Relaxed structures: amorphous Si57B43 oxynitride with 34% N

A learned potential made each cell by melting and quenching, and DFT then relaxed it at 0 K.

A cell of the glass, with its volume free (B17N21O40Si23), relaxed in r2SCAN+rVV10:
101
Lattice="10.5794 0 0 0 10.5794 0 0 0 10.5794" pbc="T T T"
O 6.46 2.574 0.082
O 7.291 0.071 0.445
N 7.071 6.461 0.411
O 0.094 0.796 0.646
Si 9.579 1.958 0.558
N 5.43 4.713 0.717
N 2.978 5.474 0.707
Si 7.065 8.171 0.712
B 10.062 4.635 0.804
O 10.304 3.343 1.001
B 4.111 4.713 1.384
Si 2.928 9.445 1.403
O 3.131 7.884 1.468
B 7.312 0.937 1.556
O 8.373 1.79 1.616
N 8.462 7.924 1.691
O 5.925 8.592 1.837
O 9.359 5.284 1.94
Si 7.944 6.253 1.858
Si 0.885 0.64 2.036
O 3.849 3.442 1.976
O 1.442 9.712 1.993
O 2.142 1.619 2.106
Si 2.713 6.504 2.205
O 1.036 6.304 2.294
O 3.948 10.174 2.419
O 4.262 5.721 2.632
N 6.46 0.652 2.655
Si 5.469 9.83 2.773
B 9.047 8.316 2.912
Si 2.757 2.837 2.954
O 6.953 5.867 3.095
O 10.457 1.063 3.205
O 1.597 3.884 3.428
Si 10.473 5.961 3.355
O 9.201 9.546 3.404
Si 5.463 5.801 3.78
N 9.386 7.178 3.777
O 2.659 6.954 3.934
Si 9.616 0.238 4.306
Si 6.662 0.63 4.373
O 3.351 2.325 4.396
N 5.812 9.658 4.472
O 5.422 4.413 4.595
B 0.957 3.877 4.707
N 5.002 7.187 4.744
O 8.2 0.804 4.83
N 0.056 5.075 4.805
B 6.038 8.246 4.811
B 8.51 7.107 4.924
O 7.372 7.873 4.935
B 3.47 7.077 4.998
O 5.905 1.82 5.137
O 0.477 2.606 5.134
N 0.092 0.201 5.635
B 0.852 1.446 5.748
Si 5.773 3.313 5.732
Si 3.05 2.697 5.947
O 2.182 4.168 5.85
B 10.158 5.636 6.075
N 8.951 6.446 6.12
O 7.215 3.782 6.337
N 2.823 6.901 6.377
N 2.057 1.431 6.572
N 4.418 3.213 6.803
Si 2.1 5.405 7.021
O 9.426 8.86 7.079
Si 0.116 9.876 7.091
O 9.379 2.215 7.27
N 0.357 5.414 7.338
Si 8.535 7.521 7.418
N 1.824 9.509 7.37
B 2.406 0.317 7.46
Si 8.069 3.15 7.556
O 6.912 7.616 7.589
Si 2.837 8.102 7.654
O 4.413 8.577 7.904
O 7.03 2.004 8.111
B 4.092 3.813 8.139
O 10.376 0.321 8.344
N 3.066 4.816 8.34
O 3.276 0.647 8.437
B 9.689 1.48 8.398
O 8.593 4.41 8.444
Si 9.834 5.453 8.706
Si 5.68 7.843 8.666
O 9.176 6.933 8.774
O 2.411 7.231 9.001
Si 5.889 1.948 9.231
N 4.85 3.283 9.219
B 3.885 0.089 9.524
N 5.017 6.498 9.54
N 5.285 0.421 9.615
O 9.215 2.012 9.575
Si 3.304 5.983 9.683
N 6.487 8.831 9.829
B 6.33 10.191 10.145
O 10.351 5.272 10.239
B 5.527 3.59 10.484
O 3.182 9.967 10.46
B 5.834 5.891 10.575

A cell of the glass, with its volume free (B18N20O41Si22), relaxed in r2SCAN+rVV10:
101
Lattice="11.0204 0 0 0 11.0204 0 0 0 11.0204" pbc="T T T"
O 3.98 5.38 0.044
N 7.66 0.859 0.138
B 7.552 2.317 0.113
N 0.414 2.483 0.192
B 3.682 4.063 0.237
O 1.772 6.648 0.27
B 8.509 6.906 0.322
B 0.916 1.348 0.53
N 6.196 2.856 0.456
Si 0.312 7.305 0.574
N 1.322 0.075 0.923
Si 9.962 2.808 0.927
Si 3.261 6.527 0.97
B 8.619 0.453 1.117
N 4.12 8.024 1.13
O 3.014 3.609 1.349
N 8.389 6.18 1.604
O 8.669 10.186 1.594
O 9.496 1.367 1.659
B 6 2.336 1.746
B 9.234 5.117 1.818
N 10.038 4.129 1.946
O 0.097 7.061 2.171
B 2.566 4.36 2.413
N 3.032 5.757 2.503
O 6.339 7.663 2.52
Si 5.014 8.572 2.581
Si 1.137 10.686 2.602
O 5.351 10.138 2.697
N 5.984 1.729 2.86
Si 7.73 7.044 2.946
N 11.003 9.533 3.048
Si 9.278 9.759 3.039
O 2.646 10.056 3.138
O 1.71 3.818 3.305
O 8.771 8.24 3.283
N 1.593 1.042 3.531
Si 0.203 7.881 3.571
B 2.861 0.418 3.776
Si 5.594 0.374 3.814
Si 3.148 6.697 3.889
O 1.85 7.814 3.926
N 4.098 8.106 3.94
Si 1.077 2.569 4.135
O 10.483 2.479 4.24
O 7.592 6.075 4.202
B 2.887 8.967 4.209
O 8.993 10.718 4.249
O 4.01 0.776 4.259
O 8.251 3.677 4.876
N 10.607 7.193 4.957
O 5.633 4.52 5.059
N 6.445 10.968 5.135
Si 7.237 4.861 5.19
O 3.245 5.756 5.189
O 2.572 9.605 5.402
Si 9.404 2.7 5.452
Si 8.014 11.012 5.544
O 1.64 2.815 5.629
Si 4.513 5.161 6.039
O 8.702 1.4 6.053
B 10.995 6.911 6.146
O 10.285 3.368 6.664
O 7.42 5.278 6.749
B 2.818 9.658 6.739
O 8.531 9.933 6.713
Si 0.818 3.043 7.017
N 5.214 6.374 7.038
O 3.859 4.089 7.101
O 0.395 6.644 7.354
O 3.443 8.628 7.372
O 2.359 10.782 7.369
B 6.471 5.815 7.561
B 2.877 4.708 7.815
O 1.013 1.692 7.856
N 1.463 4.37 7.867
B 1.408 5.817 7.852
Si 4.067 7.28 8.012
B 1.485 0.459 8.142
N 2.779 6.145 8.194
O 7.355 8.093 8.25
Si 8.18 9.48 8.2
O 6.692 5.768 8.919
O 7.227 10.593 8.872
O 9.501 9.215 9.147
O 1 10.954 9.31
Si 6.577 7.298 9.44
N 4.918 7.775 9.442
O 5.456 1.316 9.721
B 10.123 8.473 10.092
Si 6.475 0.109 10.177
O 4.044 3.118 10.322
O 2.987 9.57 10.283
B 5.197 2.425 10.472
Si 1.467 10.048 10.536
Si 4.396 8.866 10.664
N 9.788 7.162 10.751
O 7.344 7.454 10.849
N 0.359 8.807 10.752
O 5.577 9.963 10.862
O 8.633 3.096 10.97

A cell of the glass, with its volume free (B17N21O40Si23), relaxed in r2SCAN+rVV10:
101
Lattice="10.8345 0 0 0 10.8345 0 0 0 10.8345" pbc="T T T"
O 0.831 2.692 0.067
N 7.392 2.927 0.065
O 2.804 5.316 0.081
O 2 7.886 0.204
Si 5.794 10.439 0.536
O 10.176 6.44 0.623
O 5.289 1.124 0.791
O 4.432 9.555 0.829
O 2.135 10.141 0.799
O 3.448 2.875 1.171
B 0.326 3.332 1.201
B 3.355 10.19 1.343
Si 8.196 3.449 1.43
Si 2.791 4.346 1.401
O 6.978 9.965 1.441
O 9.86 3.25 1.547
O 8.05 5.099 1.508
Si 9.063 6.322 1.794
O 1.238 4.093 1.905
O 8.31 7.727 1.859
Si 4.468 1.884 1.977
Si 8.129 9.267 2.311
N 9.488 10.234 2.255
O 3.598 0.246 2.479
O 3.672 5.114 2.521
O 3.4 7.47 2.808
B 9.59 0.441 2.997
N 7.835 2.684 2.952
O 9.926 6.097 3.141
B 4.01 6.25 3.158
N 5.031 2.42 3.361
B 9.066 2.752 3.726
O 7.467 9.184 3.782
N 2.31 9.41 3.822
B 3.371 10.465 3.781
N 9.851 1.501 3.857
B 2.745 8.026 3.873
Si 6.427 3.001 3.958
B 10.253 5.123 4.006
O 6.599 4.616 4.126
N 4.89 6.319 4.327
N 9.512 3.916 4.449
B 6.273 5.858 4.447
B 1.419 10.251 4.538
N 1.871 0.92 4.562
N 0.585 5.171 4.872
O 7.285 6.699 4.896
Si 0.223 1.159 5.037
N 4.15 10.673 4.994
N 2.744 7.219 5.085
Si 7.394 8.308 5.11
N 0.144 10.239 5.203
B 4.089 6.698 5.443
O 6.549 2.493 5.572
Si 1.373 6.448 5.687
Si 3.12 1.015 5.769
Si 10.569 3.939 5.781
O 5.979 8.718 5.754
O 8.746 8.656 5.929
O 0.304 7.622 6.042
O 0.181 2.382 6.112
Si 10.298 8.996 6.182
Si 4.859 9.72 6.241
O 3.955 2.275 6.34
Si 5.468 2.779 6.755
N 4.491 6.648 6.842
O 5.337 4.377 6.932
O 1.968 5.591 6.964
O 5.582 0.028 7.138
O 2.337 0.365 7.072
N 10.276 4.71 7.274
B 5.35 5.642 7.405
N 3.75 8.981 7.423
O 10.504 9.567 7.685
B 3.866 7.584 7.774
Si 0.95 5.043 8.068
O 7.867 3.735 8.241
O 7.242 8.494 8.186
Si 2.81 10.206 8.265
N 5.846 2.16 8.421
Si 9.17 4.628 8.549
O 6.213 5.945 8.456
Si 5.4 0.506 8.669
O 1.404 3.637 8.785
B 0.207 9.229 8.884
Si 7.302 7.013 8.981
O 3.45 7.086 9.005
N 8.816 6.226 9.107
O 3.849 0.28 9.152
N 0.828 6.258 9.26
N 1.556 9.589 9.278
Si 7 2.949 9.368
B 6.784 9.016 9.4
O 10.029 3.843 9.703
N 6.295 10.322 9.727
B 0.48 3.326 9.758
O 10.255 8.52 9.787
Si 10.212 6.901 9.921
Si 2.322 6.615 10.065
O 6.803 7.915 10.295
B 1.885 9.187 10.662

A cell of the glass, with its volume free (B17N21O40Si23), relaxed in r2SCAN+rVV10:
101
Lattice="10.9978 0 0 0 10.9978 0 0 0 10.9978" pbc="T T T"
B 9.335 0.361 0.072
Si 8.687 2.873 0.285
O 5.766 3.019 0.355
O 2.292 8.107 0.785
O 4.866 7.538 0.877
Si 2.541 9.674 0.954
N 8.914 1.305 1.051
Si 4.343 3.275 1.054
B 1.471 6.958 1.178
O 8.252 3.884 1.456
O 1.418 10.538 1.688
O 2.244 5.895 1.784
N 4.038 1.705 1.868
O 0.343 7.383 1.906
N 4.051 9.702 1.858
B 4.397 8.189 2.009
Si 4.741 0.181 2.14
O 4.382 4.442 2.183
O 1.754 2.944 2.474
O 10.499 3.658 2.529
O 6.221 0.054 2.672
Si 9.208 0.953 2.722
Si 3.52 5.735 2.778
Si 8.921 3.765 2.946
O 10.783 0.937 3.126
B 0.708 3.564 3.136
N 4.098 7.375 3.135
Si 2.927 2.068 3.161
N 8.549 10.399 3.176
Si 0.974 10.821 3.233
Si 0.164 7.73 3.453
B 7.241 10.887 3.598
N 8.461 2.244 3.664
O 8.588 5.084 3.752
N 0.219 9.432 3.838
N 2.367 0.598 3.93
N 9.513 7.649 3.974
Si 9.509 9.362 4.238
O 1.056 6.667 4.291
O 0.917 4.019 4.394
N 3.443 5.415 4.491
N 3.68 2.621 4.601
Si 9.087 6.229 4.794
N 7.131 0.478 4.905
B 7.757 1.814 4.883
Si 3.822 7.102 4.898
O 5.876 4.513 4.965
Si 4.278 4.101 5.249
Si 0.815 5.378 5.262
Si 2.887 1.308 5.437
O 10.268 5.595 5.707
N 5.379 7.062 5.704
O 7.849 6.436 5.767
Si 6.427 5.727 5.906
N 2.893 8.005 5.87
N 9.133 9.766 5.855
O 7.667 2.492 6.087
B 5.861 8.256 6.168
Si 7.597 10.429 6.235
O 1.66 1.87 6.274
O 3.933 0.528 6.386
O 1.704 5.146 6.586
N 6.399 9.347 6.562
O 0.401 8.625 6.737
O 0.112 0.261 6.962
N 4.323 3.965 6.999
Si 10.383 9.83 7.015
B 0.569 1.571 7.062
B 7.169 1.658 7.09
Si 1.932 8.242 7.138
O 7.869 0.527 7.437
O 6.468 5.136 7.426
O 5.93 1.812 7.624
Si 4.511 1.049 7.812
B 5.484 4.31 7.83
N 0.061 2.604 7.863
B 2.027 5.485 7.86
B 3.369 3.459 8.022
O 2.423 9.431 8.156
N 1.675 6.853 8.318
O 3.464 2.156 8.436
O 9.765 9.51 8.512
N 2.663 4.539 8.733
O 4.649 10.781 8.797
O 5.529 3.903 9.171
Si 10.439 2.209 9.265
Si 3.566 9.665 9.254
B 1.265 6.763 9.597
B 9.669 10.287 9.582
O 4.258 8.26 9.677
N 9.993 0.698 9.813
O 7.624 2.961 10.014
B 3.264 4.791 10.049
B 6.303 3.322 10.128
O 3.838 6.005 10.37
O 10.067 3.228 10.461
O 2.8 10.346 10.52
B 4.282 7.277 10.646
O 0.919 6.483 10.771
O 3.284 3.717 10.915
O 9.151 9.984 10.866
